Relaxed surfaces of KLaS2 (R-3m)

Miller indices refer to the conventional cell with roughly a = 4.3 Å, c = 21.8 Å. A slab's termination, or an adsorbate's site, needn't be the most stable one. Unless it was free, the lattice is the bulk crystal's, which may come from another functional.

A (10-14) slab (5 K, 5 La and 10 S atoms), relaxed in r2SCAN+rVV10:
20
Lattice="4.2721 0 0 0 8.7687 0 0 0 28.1838" pbc="T T F"
K 2.136 2.544 7.886
S 0 4.994 7.862
S 0 0.06 8.124
La 2.136 6.827 8.112
S 2.136 7.037 10.905
La 0 0.266 11.004
K 0 4.606 11.044
S 2.136 2.209 11.178
S 0 0.341 13.919
La 2.136 2.303 14.092
K 2.136 6.687 14.092
S 0 4.265 14.265
S 2.136 2.397 17.006
K 0 0 17.14
La 0 4.34 17.18
S 2.136 6.337 17.279
S 0 4.546 20.06
La 2.136 6.548 20.071
K 2.136 2.061 20.298
S 0 8.381 20.322

A (10-17) slab (14 K, 14 La and 28 S atoms), relaxed in r2SCAN+rVV10:
56
Lattice="8.5443 0 0 -2.1361 11.273 0 0 0 32.2948" pbc="T T F"
K 6.407 10.922 7.838
S -0.051 8.857 8.655
S 4.324 8.855 8.657
La 2.135 7.019 9.147
La 6.411 6.945 9.242
S 0.028 5.123 9.421
S 4.244 5.147 9.439
K 2.172 2.911 10.205
K 6.369 2.905 10.199
S -0.002 0.589 10.888
S 4.274 0.588 11.013
La 0.017 9.933 11.321
La 4.255 9.928 11.324
S 2.133 7.978 11.783
S 6.411 7.988 11.839
K 0.013 5.676 12.611
K 4.26 5.679 12.612
S 2.134 3.388 13.388
S 6.41 3.392 13.377
La -0.001 1.458 13.733
La 4.273 1.448 13.76
S -0.012 10.793 14.113
S 4.284 10.791 14.119
K 2.132 8.517 14.967
K 6.412 8.52 14.978
S 0.005 6.224 15.796
S 4.268 6.216 15.766
La 6.408 4.284 16.142
La 2.136 4.276 16.153
S -0.005 2.336 16.498
S 4.277 2.344 16.529
K 2.132 0.04 17.317
K 6.412 0.043 17.328
S 2.124 9.042 18.176
S 6.42 9.04 18.181
La 4.271 7.112 18.535
La 0.001 7.102 18.562
S 2.134 5.167 18.918
S 6.41 5.172 18.907
K -0.013 2.884 19.684
K 4.284 2.881 19.683
S 2.133 0.572 20.456
S 6.411 0.582 20.512
La 2.153 9.905 20.971
La 6.391 9.9 20.974
S 4.27 7.972 21.282
S 0.002 7.971 21.407
K 6.372 5.649 22.09
K 2.175 5.655 22.096
S -0.028 3.437 22.874
S 4.3 3.413 22.856
La 6.41 1.541 23.148
La 2.133 1.615 23.053
S 2.085 10.978 23.638
S 6.459 10.976 23.639
K 0.001 8.911 24.457

A (0001) slab (4 K, 4 La and 8 S atoms), relaxed in r2SCAN+rVV10:
16
Lattice="4.2721 0 0 0 7.3996 0 0 0 30.1389" pbc="T T F"
K 0 0.059 8.13
S 2.136 6.213 9.847
S 0 2.423 9.955
La 0 4.906 11.375
La 2.136 1.247 11.498
S 2.136 3.739 12.957
S 0 7.351 12.992
K 0 2.478 15.068
K 2.136 6.155 15.071
S 2.136 1.282 17.146
S 0 4.894 17.182
La 0 7.386 18.641
La 2.136 3.726 18.764
S 2.136 6.21 20.184
S 0 2.42 20.292
K 2.136 1.174 22.009

A (1 0 -1 10) slab (7 K, 7 La and 14 S atoms), relaxed in r2SCAN+rVV10:
28
Lattice="4.2721 0 0 0 14.3055 0 0 0 28.2913" pbc="T T F"
S 0 2.428 7.93
K 0 7.747 8.637
La 2.136 0.717 8.678
S 0 13.189 9.262
S 2.136 5.881 9.658
La 0 3.94 10.26
K 2.136 11.251 10.473
S 2.136 2.154 11.124
S 0 9.017 11.51
K 0 0.031 12.29
La 2.136 7.122 12.266
S 0 5.307 12.924
S 2.136 12.183 13.48
K 2.136 3.19 14.146
La 0 10.342 14.146
S 2.136 8.502 14.811
S 0 1.073 15.367
K 0 6.348 16.001
La 2.136 13.563 16.026
S 0 11.667 16.781
S 2.136 4.225 17.167
K 2.136 9.433 17.818
La 0 2.439 18.031
S 2.136 0.498 18.634
S 0 7.495 19.029
La 2.136 5.662 19.613
K 0 12.937 19.654
S 0 3.951 20.361

A (10-14) slab (7 K, 7 La and 14 S atoms), relaxed in r2SCAN+rVV10 with the first 10 atoms held:
28
Lattice="4.2721 0 0 0 8.7687 0 0 0 34.3013" pbc="T T F"
La 2.136 2.303 14.092
K 2.136 6.687 14.092
S 0 4.268 14.246
S 2.136 2.419 16.996
K 0 0 17.151
La 0 4.384 17.151
S 2.136 6.35 17.305
S 0 4.5 20.055
K 2.136 2.081 20.209
La 2.136 6.466 20.209
K 2.136 2.544 7.888
S 0 4.993 7.862
S 0 0.058 8.128
La 2.136 6.825 8.113
S 2.136 7.034 10.907
La 0 0.262 11.006
K 0 4.603 11.04
S 2.136 2.205 11.177
S 0 0.34 13.924
S 0 8.428 20.377
S 2.136 6.564 23.124
K 0 4.166 23.262
La 0 8.506 23.295
S 2.136 1.735 23.395
La 2.136 1.944 26.188
S 0 8.71 26.174
S 0 3.775 26.439
K 2.136 6.225 26.413
